Relaxed crystal structures

Bi2O2Se (P-3m1), relaxed in r2SCAN:
{"group": "P-3m1", "cell": {"a": 4.003, "c": 6.993}, "sites": [["Bi", "2d", "1/3", "2/3", 0.2867], ["O", "2d", "1/3", "2/3", 0.6176], ["Se", "1a", 0, 0, 0]]}

U2O2S (P-3m1), relaxed in r2SCAN:
{"group": "P-3m1", "cell": {"a": 3.874, "c": 6.832}, "sites": [["U", "2d", "1/3", "2/3", 0.2752], ["O", "2d", "1/3", "2/3", 0.6334], ["S", "1a", 0, 0, 0]]}

U2O2Te (P-3m1), relaxed in r2SCAN:
{"group": "P-3m1", "cell": {"a": 3.963, "c": 7.548}, "sites": [["U", "2d", "1/3", "2/3", 0.3019], ["O", "2d", "1/3", "2/3", 0.6238], ["Te", "1a", 0, 0, 0]]}

U2O2Se (P-3m1), relaxed in HSE06:
{"group": "P-3m1", "cell": {"a": 3.906, "c": 7.146}, "sites": [["U", "2d", "1/3", "2/3", 0.2868], ["O", "2d", "1/3", "2/3", 0.6287], ["Se", "1a", 0, 0, 0]]}

Th2O2Se (P-3m1), relaxed in r2SCAN:
{"group": "P-3m1", "cell": {"a": 4.043, "c": 6.997}, "sites": [["Th", "2d", "1/3", "2/3", 0.2918], ["O", "2d", "1/3", "2/3", 0.6251], ["Se", "1a", 0, 0, 0]]}

U2GeO2 (P-3m1), relaxed in r2SCAN:
{"group": "P-3m1", "cell": {"a": 3.884, "c": 7.042}, "sites": [["U", "2d", "1/3", "2/3", 0.2837], ["O", "2d", "1/3", "2/3", 0.6159], ["Ge", "1a", 0, 0, 0]]}
